Relaxed structures from a DFT study of a free-standing 0.71 nm thick (111) film of Al3Sc (Pm-3m); 3 atomic layers

They can include metastable forms, forms that only their symmetry keeps from distorting, and reference structures, such as a clean host or a free molecule. Many lattices were held, and may come from another functional.

A film (9 Al and 3 Sc atoms), relaxed in PBEsol:
12
Lattice="5.7793 0 0 2.8897 5.0051 0 0 0 19.7" pbc="T T F"
Al 1.414 0.816 7.396
Al 4.366 0.816 7.396
Al 2.89 3.373 7.396
Sc 5.779 3.337 7.549
Sc 2.89 1.668 9.85
Al 5.779 1.668 9.85
Al 4.334 4.171 9.85
Al 7.224 4.171 9.85
Sc 0 0 12.151
Al 4.366 2.521 12.304
Al 7.193 2.521 12.304
Al 5.779 4.969 12.304

A film (9 Al and 3 Sc atoms), relaxed in r2SCAN:
12
Lattice="5.7793 0 0 2.8897 5.0051 0 0 0 19.7" pbc="T T F"
Al 1.405 0.811 7.396
Al 4.374 0.811 7.396
Al 2.89 3.382 7.396
Sc 5.779 3.337 7.531
Sc 2.89 1.668 9.85
Al 5.779 1.668 9.85
Al 4.334 4.171 9.85
Al 7.224 4.171 9.85
Sc 0 0 12.169
Al 4.374 2.525 12.304
Al 7.185 2.525 12.304
Al 5.779 4.96 12.304
